Relaxed structures from a DFT study of Zn on Ru's site at the coherent twin boundary on (111) in Ru (Fm-3m)

They can include metastable forms and reference structures, such as a clean host or a free molecule. Learned potentials proposed many of the starting structures, and made any amorphous part.

A guest at one site (Ru191Zn), relaxed in r2SCAN:
192
Lattice="8.0305 -4.6364 0 0 9.2729 0 0 0 34.8831" pbc="T T T"
Ru 4.015 -2.318 0.041
Ru 6.672 -2.283 0.041
Zn 0 0 0.041
Ru 2.717 0 0.041
Ru 5.354 0 0.041
Ru 4.015 2.318 0.041
Ru 6.672 2.283 0.041
Ru 1.359 2.353 0.041
Ru 0 4.636 0.041
Ru 2.677 4.636 0.041
Ru 5.313 4.636 0.041
Ru 1.359 6.92 0.041
Ru 5.366 -3.098 2.221
Ru 4.009 -0.775 2.236
Ru 6.697 -0.777 2.236
Ru 2.664 1.538 2.221
Ru 5.355 1.552 2.236
Ru 1.333 3.86 2.236
Ru 4.021 3.861 2.236
Ru 0 6.197 2.221
Ru 2.676 6.188 2.236
Ru 1.36 -0.785 2.263
Ru 0 1.571 2.263
Ru 6.67 3.851 2.263
Ru 6.697 -3.866 4.4
Ru 2.67 -1.541 4.378
Ru 5.349 -1.541 4.405
Ru 1.334 0.77 4.4
Ru 4.022 0.775 4.405
Ru 6.691 0.766 4.405
Ru 0 3.083 4.378
Ru 2.682 3.095 4.405
Ru 5.361 3.095 4.378
Ru 1.34 5.403 4.405
Ru 4.009 5.411 4.405
Ru 0 7.733 4.4
Ru 4.022 -2.322 6.631
Ru 6.689 -2.319 6.628
Ru 0 0 6.629
Ru 2.678 0.003 6.628
Ru 5.354 0 6.615
Ru 1.341 2.318 6.628
Ru 4.008 2.314 6.631
Ru 6.694 2.316 6.628
Ru 0 4.645 6.631
Ru 2.677 4.636 6.615
Ru 5.353 4.639 6.628
Ru 1.337 6.952 6.628
Ru 5.354 -3.091 8.761
Ru 1.338 -0.773 8.764
Ru 4.016 -0.773 8.763
Ru 6.692 -0.772 8.763
Ru 0 1.545 8.764
Ru 2.677 1.546 8.761
Ru 5.353 1.545 8.763
Ru 1.339 3.864 8.763
Ru 4.015 3.864 8.763
Ru 6.692 3.864 8.764
Ru 0 6.182 8.761
Ru 2.677 6.182 8.763
Ru 4.014 -2.317 10.901
Ru 6.693 -2.317 10.9
Ru 0 0 10.901
Ru 2.678 -0.001 10.9
Ru 5.354 0 10.898
Ru 1.338 2.319 10.9
Ru 4.017 2.319 10.901
Ru 6.691 2.318 10.9
Ru 0 4.635 10.901
Ru 2.677 4.636 10.898
Ru 5.353 4.636 10.9
Ru 1.339 6.955 10.9
Ru 6.692 -3.863 13.126
Ru 2.677 -1.545 13.125
Ru 5.353 -1.546 13.126
Ru 1.339 0.773 13.126
Ru 4.015 0.773 13.126
Ru 6.693 0.772 13.126
Ru 0 3.091 13.125
Ru 2.677 3.091 13.126
Ru 5.354 3.091 13.125
Ru 1.338 5.409 13.126
Ru 4.015 5.41 13.126
Ru 0 7.727 13.126
Ru 5.354 -3.091 15.291
Ru 1.338 -0.773 15.292
Ru 4.015 -0.773 15.292
Ru 6.692 -0.773 15.292
Ru 0 1.545 15.292
Ru 2.677 1.546 15.291
Ru 5.354 1.545 15.292
Ru 1.338 3.864 15.292
Ru 4.015 3.864 15.292
Ru 6.692 3.864 15.292
Ru 0 6.182 15.291
Ru 2.677 6.182 15.292
Ru 4.015 -2.318 17.482
Ru 6.692 -2.318 17.482
Ru 0 0 17.482
Ru 2.677 0 17.482
Ru 5.354 0 17.482
Ru 1.338 2.318 17.482
Ru 4.015 2.318 17.482
Ru 6.692 2.318 17.482
Ru 0 4.636 17.482
Ru 2.677 4.636 17.482
Ru 5.354 4.636 17.482
Ru 1.338 6.955 17.482
Ru 6.692 -3.864 19.673
Ru 2.677 -1.546 19.674
Ru 5.354 -1.545 19.673
Ru 1.338 0.773 19.673
Ru 4.015 0.773 19.673
Ru 6.692 0.773 19.673
Ru 0 3.091 19.674
Ru 2.677 3.091 19.673
Ru 5.354 3.091 19.674
Ru 1.338 5.409 19.673
Ru 4.015 5.409 19.673
Ru 0 7.728 19.673
Ru 5.354 -3.091 21.839
Ru 1.339 -0.773 21.838
Ru 4.015 -0.773 21.838
Ru 6.693 -0.772 21.838
Ru 0 1.546 21.838
Ru 2.677 1.545 21.839
Ru 5.353 1.546 21.838
Ru 1.338 3.864 21.838
Ru 4.015 3.863 21.838
Ru 6.692 3.863 21.838
Ru 0 6.182 21.839
Ru 2.677 6.182 21.838
Ru 4.017 -2.319 24.064
Ru 6.691 -2.318 24.065
Ru 0 0 24.064
Ru 2.678 0.001 24.065
Ru 5.354 0 24.067
Ru 1.339 2.318 24.065
Ru 4.014 2.317 24.064
Ru 6.693 2.317 24.065
Ru 0 4.638 24.064
Ru 2.677 4.636 24.067
Ru 5.353 4.637 24.065
Ru 1.338 6.954 24.065
Ru 6.692 -3.864 26.2
Ru 2.677 -1.546 26.203
Ru 5.353 -1.545 26.201
Ru 1.338 0.773 26.2
Ru 4.016 0.773 26.201
Ru 6.692 0.772 26.201
Ru 0 3.091 26.203
Ru 2.677 3.091 26.201
Ru 5.354 3.091 26.203
Ru 1.339 5.409 26.201
Ru 4.015 5.409 26.201
Ru 0 7.727 26.2
Ru 4.008 -2.314 28.334
Ru 6.694 -2.316 28.337
Ru 0 0 28.336
Ru 2.678 -0.003 28.337
Ru 1.337 2.321 28.337
Ru 4.022 2.322 28.334
Ru 6.689 2.319 28.337
Ru 0 4.628 28.334
Ru 5.353 4.634 28.337
Ru 1.341 6.955 28.337
Ru 5.354 0 28.35
Ru 2.677 4.636 28.35
Ru 5.361 -3.095 30.587
Ru 1.334 -0.77 30.564
Ru 4.022 -0.775 30.56
Ru 6.691 -0.766 30.56
Ru 0 1.54 30.564
Ru 2.67 1.541 30.587
Ru 5.349 1.541 30.56
Ru 1.34 3.87 30.56
Ru 4.009 3.862 30.56
Ru 6.697 3.866 30.564
Ru 0 6.19 30.587
Ru 2.682 6.177 30.56
Ru 6.67 -3.851 32.702
Ru 5.355 -1.552 32.728
Ru 2.664 -1.538 32.744
Ru 1.36 0.785 32.702
Ru 4.009 0.775 32.728
Ru 6.697 0.777 32.728
Ru 0 3.076 32.744
Ru 2.676 3.084 32.728
Ru 5.366 3.098 32.744
Ru 1.333 5.413 32.728
Ru 4.021 5.412 32.728
Ru 0 7.702 32.702
